Relaxed structures: GaAs0.4375Sb0.5625/In0.5Al0.5As0.0625Sb0.9375 on GaSb(001)

Each layer is strained to the substrate's lattice, and an alloy is one quasirandom cell.

Bulk In0.5Al0.5As0.0625Sb0.9375, strained in its (001) plane (8 Al, 1 As, 8 In and 15 Sb atoms), relaxed in r2SCAN+rVV10:
32
Lattice="8.6394 0 0 0 8.6394 0 0 0 13.0267" pbc="T T T"
Al 0.035 4.291 0.772
Al 4.29 4.297 0.767
In 0.115 0.04 0.853
Al 4.189 0.04 0.868
Sb 6.481 4.317 2.247
Sb 6.383 0.003 2.346
Sb 2.166 4.22 2.35
As 2.265 0.1 2.431
Al 2.202 2.075 3.927
In 2.2 6.544 3.935
In 6.452 2.191 4.04
In 6.446 6.447 4.031
Sb 0.127 2.14 5.563
Sb 4.198 2.235 5.669
Sb 0.027 6.494 5.669
Sb 4.294 6.396 5.775
In 0.049 4.283 7.346
Al 4.272 4.282 7.348
In 0.035 0.035 7.369
In 4.289 0.03 7.366
Sb 6.389 4.224 8.951
Sb 6.48 0.093 9.055
Sb 2.255 4.317 9.056
Sb 2.162 8.638 9.155
Al 2.185 2.187 10.634
Al 6.443 2.179 10.649
Al 2.19 6.451 10.636
In 6.443 6.461 10.655
Sb 0.006 2.24 12.14
Sb 4.299 2.143 12.242
Sb 0.102 6.41 12.241
Sb 4.205 6.509 12.342

A superlattice of the two layers (12 Al, 11 As, 24 Ga, 12 In and 37 Sb atoms), relaxed in r2SCAN:
96
Lattice="8.6394 0 0 0 8.6394 0 0 0 36.6973" pbc="T T T"
Ga 0.041 4.302 0.547
Ga 4.295 4.269 0.633
Ga 0.104 0.012 0.685
Ga 4.215 0.045 0.731
As 2.138 0.024 2.127
Sb 6.5 0.029 2.138
Sb 2.136 4.305 2.12
Sb 6.516 4.277 2.093
Ga 2.147 6.58 3.49
Ga 2.078 2.072 3.567
Ga 6.488 6.467 3.596
Ga 6.593 2.158 3.7
As 0.067 2.143 5.04
Sb 4.283 2.146 5.063
Sb 0.044 6.49 5.062
Sb 4.271 6.492 5.054
Ga 0.106 0.113 6.478
Ga 0.119 4.204 6.463
Ga 4.208 0.002 6.587
Ga 4.193 4.316 6.563
As 2.121 0.028 7.943
Sb 6.511 0.031 7.92
As 2.123 4.29 7.94
Sb 6.506 4.291 7.927
Ga 2.062 6.477 9.233
Ga 2.14 2.161 9.313
Ga 6.612 6.499 9.378
Ga 6.486 2.143 9.466
As 4.274 2.141 10.696
As 0.037 2.155 10.714
As 0.058 6.493 10.713
Sb 4.294 6.493 10.707
Ga 0.02 4.32 12.008
Ga 0.108 0.011 12.06
Ga 4.305 4.199 12.07
Ga 4.204 0.116 12.15
As 2.123 0.048 13.535
Sb 6.507 0.031 13.519
Sb 2.146 4.302 13.541
Sb 6.495 4.299 13.55
Ga 2.166 6.592 14.891
Ga 2.065 2.081 14.999
Ga 6.456 6.509 15.024
Ga 6.599 2.142 15.094
Sb 0.044 6.448 16.445
Sb 4.295 2.117 16.475
As 0.044 2.186 16.455
Sb 4.257 6.541 16.512
Al 0.052 4.2 17.874
Al 4.275 4.309 17.954
Al 4.194 0.034 18.116
In 0.091 0.09 18.075
Sb 6.503 4.293 19.382
Sb 2.143 4.223 19.514
Sb 6.38 0.015 19.58
As 2.249 0.096 19.636
Al 2.2 2.085 21.101
In 2.176 6.534 21.118
In 6.445 2.218 21.239
In 6.467 6.413 21.19
Sb 0.13 2.15 22.74
Sb 4.186 2.246 22.847
Sb 4.3 6.386 22.923
Sb 0.02 6.49 22.859
In 0.033 0.042 24.54
In 4.29 0.022 24.518
In 0.052 4.281 24.527
Al 4.269 4.291 24.515
Sb 6.384 4.226 26.111
Sb 6.474 0.094 26.218
Sb 2.261 4.319 26.221
Sb 2.168 8.637 26.317
Al 2.188 2.191 27.791
Al 6.437 2.184 27.802
Al 2.192 6.447 27.794
In 6.436 6.458 27.811
Sb 0.003 2.257 29.284
Sb 4.3 2.152 29.395
Sb 0.1 6.393 29.384
Sb 4.203 6.501 29.501
In 0.119 0.038 30.982
Al 4.181 0.044 31.029
Al 0.025 4.293 30.965
Al 4.296 4.294 30.961
Sb 2.165 4.213 32.531
Sb 6.478 4.321 32.462
Sb 6.395 8.636 32.462
As 2.248 0.102 32.57
Al 2.182 2.055 34.088
In 2.202 6.556 34.078
In 6.475 2.141 34.193
In 6.45 6.495 34.204
Sb 0.122 2.11 35.763
Sb 4.21 2.127 35.796
Sb 0.045 6.52 35.831
Sb 4.283 6.502 35.929
